Relaxed structures: Fm-3m Ag(100) on P-4m2 AlInAs2(112) [zincblende (110)]

6 cells of Ag(100) on 1 of AlInAs2(112), with [011] along [1-10]; the film is strained by +1.4% and −4.0% in the plane and +1.8% along its normal. The learned potential PET-MAD placed the film on the substrate, for up to three pairs of terminations. DFT then relaxed up to 6 Å on each side of the interface, with the rest of the substrate held and the rest of the film rigid, and the same atoms of each slab alone.

The interface (36 Ag, 11 Al, 22 As and 11 In atoms), relaxed in r2SCAN+rVV10:
80
Lattice="5.8546 0 0 0 8.3105 0 0 0 48" pbc="T T F"
As 4.309 1.824 7.145
As 4.106 6.201 7.319
In 5.434 4.046 7.907
Al 5.421 8.14 7.952
In 2.947 1.926 9.423
Al 2.928 6.101 9.476
As 1.459 8.08 9.47
As 1.482 4.103 9.663
As 4.375 6.022 11.51
Al 5.842 4.028 11.64
In 5.83 8.201 11.646
As 4.35 2.053 11.679
As 1.464 3.958 13.605
Al 2.927 1.97 13.694
In 2.927 6.125 13.694
As 1.464 8.292 13.783
As 4.391 1.895 15.682
In 0 4.063 15.772
Al 0 8.218 15.772
As 4.391 6.23 15.861
In 2.927 2.001 17.849
Al 2.927 6.156 17.849
As 1.464 8.144 17.76
As 1.464 4.168 17.938
As 4.391 6.081 19.838
Al 0 4.093 19.927
In 0 8.249 19.927
As 4.391 2.106 20.016
As 1.464 4.019 21.915
Al 2.927 2.031 22.004
In 2.927 6.187 22.004
As 1.464 0.043 22.093
As 4.355 1.949 24.013
In 0.008 4.079 24.093
As 4.414 6.264 24.146
Al 5.827 8.287 24.056
As 1.458 8.203 26.017
Al 2.882 6.209 26.068
In 2.952 2.044 26.241
As 1.454 4.207 26.282
Al 5.71 4.214 28.162
As 4.138 6.084 28.153
In 0.016 8.092 28.165
As 4.418 2.084 28.446
Ag 0.171 6.218 30.429
Ag 3.071 0.735 30.474
Ag 3.107 3.493 30.45
Ag 2.982 6.269 30.462
Ag 0.283 3.472 30.596
Ag 0.242 0.701 30.682
Ag 1.688 2.097 32.64
Ag 4.567 2.098 32.606
Ag 1.669 4.865 32.57
Ag 4.552 4.867 32.563
Ag 1.662 7.615 32.584
Ag 4.529 7.62 32.577
Ag 0.18 6.244 34.644
Ag 0.181 0.7 34.666
Ag 3.11 0.699 34.682
Ag 0.184 3.481 34.669
Ag 3.117 3.483 34.674
Ag 3.101 6.242 34.672
Ag 1.645 2.09 36.732
Ag 4.572 2.09 36.732
Ag 1.645 4.86 36.732
Ag 4.572 4.86 36.732
Ag 1.645 7.63 36.732
Ag 4.572 7.63 36.732
Ag 0.179 0.698 38.814
Ag 3.106 0.698 38.814
Ag 0.179 3.468 38.814
Ag 3.106 3.468 38.814
Ag 0.179 6.238 38.814
Ag 3.106 6.238 38.814
Ag 1.641 2.085 40.861
Ag 4.569 2.085 40.861
Ag 1.641 4.855 40.861
Ag 4.569 4.855 40.861
Ag 1.641 7.625 40.861
Ag 4.569 7.625 40.861

The slab of P-4m2 AlInAs2(112) [zincblende (110)] alone (11 Al, 22 As and 11 In atoms), relaxed in r2SCAN+rVV10:
44
Lattice="5.8546 0 0 0 8.3105 0 0 0 34.56" pbc="T T F"
As 4.309 1.824 6.575
As 4.106 6.201 6.75
In 5.434 4.046 7.337
Al 5.421 8.14 7.382
In 2.947 1.926 8.853
Al 2.928 6.101 8.906
As 1.459 8.08 8.9
As 1.482 4.103 9.093
As 4.375 6.022 10.941
As 4.35 2.053 11.109
Al 5.842 4.028 11.071
In 5.83 8.201 11.076
As 1.464 3.958 13.035
Al 2.927 1.97 13.124
In 2.927 6.125 13.124
As 1.464 8.292 13.213
As 4.391 1.895 15.113
In 0 4.063 15.202
Al 0 8.218 15.202
As 4.391 6.23 15.291
As 1.464 8.144 17.19
In 2.927 2.001 17.279
Al 2.927 6.156 17.279
As 1.464 4.168 17.368
As 4.391 6.081 19.268
As 4.391 2.106 19.446
Al 0 4.093 19.357
In 0 8.249 19.357
As 1.464 4.019 21.345
Al 2.927 2.031 21.435
In 2.927 6.187 21.435
As 1.464 0.043 21.524
As 4.346 1.941 23.461
In 5.826 4.102 23.482
Al 5.846 8.282 23.491
As 4.378 6.289 23.615
As 1.473 8.191 25.481
As 1.467 4.218 25.65
In 2.941 2.048 25.715
Al 2.937 6.204 25.655
Al 5.419 4.164 27.156
In 5.423 8.257 27.246
As 4.102 6.09 27.827
As 4.305 2.176 27.984

The strained slab of Fm-3m Ag(100) alone (36 Ag atoms), relaxed in r2SCAN+rVV10:
36
Lattice="5.8546 0 0 0 8.3105 0 0 0 24" pbc="T T F"
Ag 0.171 0.704 6.831
Ag 3.098 0.704 6.831
Ag 0.171 3.474 6.831
Ag 3.098 3.474 6.831
Ag 0.171 6.244 6.831
Ag 3.098 6.244 6.831
Ag 1.636 2.088 8.878
Ag 4.564 2.088 8.878
Ag 1.636 4.858 8.878
Ag 4.564 4.858 8.878
Ag 1.636 7.628 8.878
Ag 4.564 7.628 8.878
Ag 0.173 0.703 10.96
Ag 3.1 0.703 10.96
Ag 0.173 3.473 10.96
Ag 3.1 3.473 10.96
Ag 0.173 6.244 10.96
Ag 3.1 6.244 10.96
Ag 1.637 2.089 13.04
Ag 4.565 2.089 13.04
Ag 1.637 4.859 13.04
Ag 4.565 4.859 13.04
Ag 1.637 7.63 13.04
Ag 4.565 7.63 13.04
Ag 0.172 0.697 15.122
Ag 3.099 0.697 15.122
Ag 0.172 3.467 15.122
Ag 3.099 3.467 15.122
Ag 0.172 6.238 15.122
Ag 3.099 6.238 15.122
Ag 1.634 2.084 17.169
Ag 4.561 2.084 17.169
Ag 1.634 4.854 17.169
Ag 4.561 4.854 17.169
Ag 1.634 7.625 17.169
Ag 4.561 7.625 17.169
